Relaxed surfaces of Zr5Si3 (P63/mcm)

Miller indices refer to the conventional cell with roughly a = 7.9 Å, c = 5.6 Å. A slab's termination, or an adsorbate's site, needn't be the most stable one. Unless it was free, the lattice is the bulk crystal's, which may come from another functional.

A (0001) slab (12 Si and 20 Zr atoms), relaxed in r2SCAN with the first 22 atoms held:
32
Lattice="7.9977 0 0 -3.9989 6.9262 0 0 0 24.7508" pbc="T T F"
Si 4.951 0 6.289
Si 1.523 2.639 6.289
Si -2.475 4.287 6.289
Zr 2.087 0 6.391
Zr -1.043 1.807 6.391
Zr 2.955 5.119 6.391
Zr 3.999 2.309 7.467
Zr 0 4.617 7.467
Si 3.108 0 9.036
Zr 5.963 0 9.036
Zr 1.017 1.762 9.036
Si -1.554 2.692 9.036
Si 2.445 4.235 9.036
Zr -2.982 5.164 9.036
Zr 3.999 2.309 10.429
Zr 0 4.617 10.429
Zr 2.034 0 11.822
Si 4.89 0 11.822
Zr -1.017 1.762 11.822
Si 1.554 2.692 11.822
Si -2.445 4.235 11.822
Zr 2.982 5.164 11.822
Zr 3.999 2.309 13.251
Zr 0 4.617 13.251
Zr 5.958 0 14.445
Zr 1.02 1.766 14.445
Zr -2.979 5.16 14.445
Si 3.143 0 14.744
Si -1.572 2.722 14.744
Si 2.427 4.204 14.744
Zr 3.999 2.309 15.979
Zr 0 4.617 15.979

A (0001) slab (12 Si and 20 Zr atoms), relaxed in r2SCAN with the first 18 atoms held:
32
Lattice="7.9977 0 0 -3.9989 6.9262 0 0 0 24.7508" pbc="T T F"
Zr 3.999 2.309 6.299
Zr 0 4.617 6.299
Si 3.144 0 7.528
Si -1.572 2.723 7.528
Si 2.427 4.203 7.528
Zr 5.956 0 7.817
Zr 1.021 1.768 7.817
Zr -2.978 5.158 7.817
Zr 3.999 2.309 9.036
Zr 0 4.617 9.036
Zr 2.034 0 10.429
Si 4.89 0 10.429
Zr -1.017 1.762 10.429
Si 1.554 2.692 10.429
Si -2.445 4.235 10.429
Zr 2.982 5.164 10.429
Zr 3.999 2.309 11.822
Zr 0 4.617 11.822
Si 3.123 0 13.227
Zr 5.976 0 13.164
Zr 1.011 1.751 13.164
Si -1.561 2.704 13.227
Si 2.438 4.222 13.227
Zr -2.988 5.175 13.164
Zr 3.999 2.309 14.775
Zr 0 4.617 14.775
Zr 2.074 0 15.846
Zr -1.037 1.796 15.846
Zr 2.962 5.13 15.846
Si 4.949 0 15.935
Si 1.524 2.64 15.935
Si -2.474 4.286 15.935

A (0001) slab with O added as an adsorbate (1 O, 12 Si and 20 Zr atoms), relaxed in r2SCAN with the first 22 atoms held:
33
Lattice="7.9977 0 0 -3.9989 6.9262 0 0 0 24.7508" pbc="T T F"
Si 4.951 0 6.289
Si 1.523 2.639 6.289
Si -2.475 4.287 6.289
Zr 2.087 0 6.391
Zr -1.043 1.807 6.391
Zr 2.955 5.119 6.391
Zr 3.999 2.309 7.467
Zr 0 4.617 7.467
Si 3.108 0 9.036
Zr 5.963 0 9.036
Zr 1.017 1.762 9.036
Si -1.554 2.692 9.036
Si 2.445 4.235 9.036
Zr -2.982 5.164 9.036
Zr 3.999 2.309 10.429
Zr 0 4.617 10.429
Zr 2.034 0 11.822
Si 4.89 0 11.822
Zr -1.017 1.762 11.822
Si 1.554 2.692 11.822
Si -2.445 4.235 11.822
Zr 2.982 5.164 11.822
Zr 3.999 2.307 13.215
Zr 0 4.619 13.215
Zr 6.106 0 14.51
Zr 0.947 1.639 14.509
Zr -3.052 5.288 14.509
Si 3.26 0 14.709
Si -1.629 2.822 14.697
Si 2.37 4.104 14.697
O 0.001 0 15.359
Zr 4.001 2.313 15.945
Zr 0.002 4.613 15.945

A (0001) slab with O added as an adsorbate (1 O, 12 Si and 20 Zr atoms), relaxed in r2SCAN with the first 18 atoms held:
33
Lattice="7.9977 0 0 -3.9989 6.9262 0 0 0 24.7508" pbc="T T F"
Zr 3.999 2.309 6.299
Zr 0 4.617 6.299
Si 3.144 0 7.528
Si -1.572 2.723 7.528
Si 2.427 4.203 7.528
Zr 5.956 0 7.817
Zr 1.021 1.768 7.817
Zr -2.978 5.158 7.817
Zr 3.999 2.309 9.036
Zr 0 4.617 9.036
Zr 2.034 0 10.429
Si 4.89 0 10.429
Zr -1.017 1.762 10.429
Si 1.554 2.692 10.429
Si -2.445 4.235 10.429
Zr 2.982 5.164 10.429
Zr 3.999 2.309 11.822
Zr 0 4.617 11.822
Zr 5.984 0 13.16
Zr 1.006 1.744 13.159
Zr -2.993 5.183 13.159
Si 3.132 0 13.258
Si -1.567 2.713 13.259
Si 2.432 4.213 13.259
Zr 3.999 2.308 14.756
Zr 0 4.618 14.756
Si 4.854 0 15.83
Si 1.571 2.722 15.829
Si -2.428 4.204 15.829
Zr 1.879 0 15.916
Zr -0.94 1.628 15.917
Zr 3.058 5.298 15.917
O 0 0 16.815

A (10-10) slab (12 Si and 20 Zr atoms), relaxed in RPBE with the first 12 atoms held:
32
Lattice="5.6151 0 0 0 8.0437 0 0 0 27.1622" pbc="T T F"
Si 1.404 2.457 11.755
Si 4.211 5.587 11.755
Zr 0 0 12.144
Zr 2.808 0 12.144
Zr 4.211 3 12.696
Zr 1.404 5.044 12.696
Si 4.211 0.892 14.466
Zr 1.404 1.978 14.466
Zr 4.211 6.066 14.466
Si 1.404 7.152 14.466
Zr 4.211 3 16.236
Zr 1.404 5.044 16.236
Si 1.404 3.144 7.541
Si 4.211 4.899 7.541
Zr 4.211 2.147 7.571
Zr 1.404 5.896 7.571
Zr 1.404 1.028 9.24
Zr 4.211 7.016 9.24
Zr 0 4.022 9.84
Zr 2.808 4.022 9.84
Si 4.211 1.553 10.187
Si 1.404 6.49 10.187
Zr 0 0 16.823
Zr 2.808 0 16.823
Si 1.404 2.477 17.113
Si 4.211 5.567 17.113
Si 4.211 1.546 18.97
Zr 0 4.022 19.029
Zr 2.808 4.022 19.029
Si 1.404 6.498 18.97
Zr 1.404 1.127 19.483
Zr 4.211 6.917 19.483

A (10-10) slab with CO added as an adsorbate (1 C, 1 O, 12 Si and 20 Zr atoms), relaxed in RPBE with the first 22 atoms held:
34
Lattice="5.6151 0 0 0 8.0437 0 0 0 27.1622" pbc="T T F"
Zr 4.211 2.147 6.321
Si 1.404 3.144 6.291
Si 4.211 4.899 6.291
Zr 1.404 5.896 6.321
Zr 1.404 1.028 7.99
Zr 4.211 7.016 7.99
Zr 0 4.022 8.59
Zr 2.808 4.022 8.59
Si 4.211 1.553 8.937
Si 1.404 6.49 8.937
Si 1.404 2.457 10.505
Si 4.211 5.587 10.505
Zr 0 0 10.894
Zr 2.808 0 10.894
Zr 4.211 3 11.446
Zr 1.404 5.044 11.446
Si 4.211 0.892 13.216
Zr 1.404 1.978 13.216
Zr 4.211 6.066 13.216
Si 1.404 7.152 13.216
Zr 4.211 3 14.986
Zr 1.404 5.044 14.986
Zr 2.817 0.003 15.546
Zr 5.605 0.003 15.546
Si 1.403 2.473 15.882
Si 4.211 5.548 15.909
Si 1.403 6.473 17.505
Si 4.212 1.543 17.554
Zr 0.035 4.007 17.906
Zr 2.771 4.007 17.906
Zr 4.211 6.979 18.243
Zr 1.403 1.138 18.341
C 1.403 2.867 19.463
O 1.403 4.12 19.817

A (10-10) slab with CO added as an adsorbate (1 C, 1 O, 12 Si and 20 Zr atoms), relaxed in RPBE with the first 22 atoms held:
34
Lattice="5.6151 0 0 0 8.0437 0 0 0 27.1622" pbc="T T F"
Zr 4.211 2.147 6.321
Si 1.404 3.144 6.291
Si 4.211 4.899 6.291
Zr 1.404 5.896 6.321
Zr 1.404 1.028 7.99
Zr 4.211 7.016 7.99
Zr 0 4.022 8.59
Zr 2.808 4.022 8.59
Si 4.211 1.553 8.937
Si 1.404 6.49 8.937
Si 1.404 2.457 10.505
Si 4.211 5.587 10.505
Zr 0 0 10.894
Zr 2.808 0 10.894
Zr 4.211 3 11.446
Zr 1.404 5.044 11.446
Si 4.211 0.892 13.216
Zr 1.404 1.978 13.216
Zr 4.211 6.066 13.216
Si 1.404 7.152 13.216
Zr 4.211 3 14.986
Zr 1.404 5.044 14.986
Zr 2.799 0.011 15.539
Zr 5.61 0.004 15.55
Si 1.432 2.472 15.889
Si 4.191 5.581 15.899
Si 1.407 6.51 17.481
Si 4.195 1.542 17.579
Zr 0.008 4.046 17.86
Zr 2.819 4.046 17.98
Zr 1.37 1.07 18.236
Zr 4.216 6.87 18.345
C 4.458 4.822 19.406
O 3.352 5.396 19.84

A (10-10) slab with CO added as an adsorbate (1 C, 1 O, 12 Si and 20 Zr atoms), relaxed in RPBE with the first 22 atoms held:
34
Lattice="5.6151 0 0 0 8.0437 0 0 0 27.1622" pbc="T T F"
Zr 1.404 1.127 6.429
Zr 4.211 6.917 6.429
Si 4.211 1.546 6.942
Zr 0 4.022 6.884
Zr 2.808 4.022 6.884
Si 1.404 6.498 6.942
Si 1.404 2.477 8.799
Si 4.211 5.567 8.799
Zr 0 0 9.089
Zr 2.808 0 9.089
Zr 4.211 3 9.676
Zr 1.404 5.044 9.676
Si 4.211 0.892 11.446
Zr 1.404 1.978 11.446
Zr 4.211 6.066 11.446
Si 1.404 7.152 11.446
Zr 4.211 3 13.216
Zr 1.404 5.044 13.216
Zr 0 0 13.768
Zr 2.808 0 13.768
Si 1.404 2.457 14.157
Si 4.211 5.587 14.157
Si 4.184 1.575 15.698
Si 1.444 6.476 15.702
Zr 0.005 4.02 15.979
Zr 2.813 4.024 16.134
Zr 1.383 1.028 16.706
Zr 4.182 7.041 16.736
Zr 3.948 2.054 18.369
Si 1.107 3.177 18.354
Si 4.51 4.837 18.36
Zr 1.76 5.963 18.405
C 2.962 8.003 18.378
O 2.083 7.788 19.387
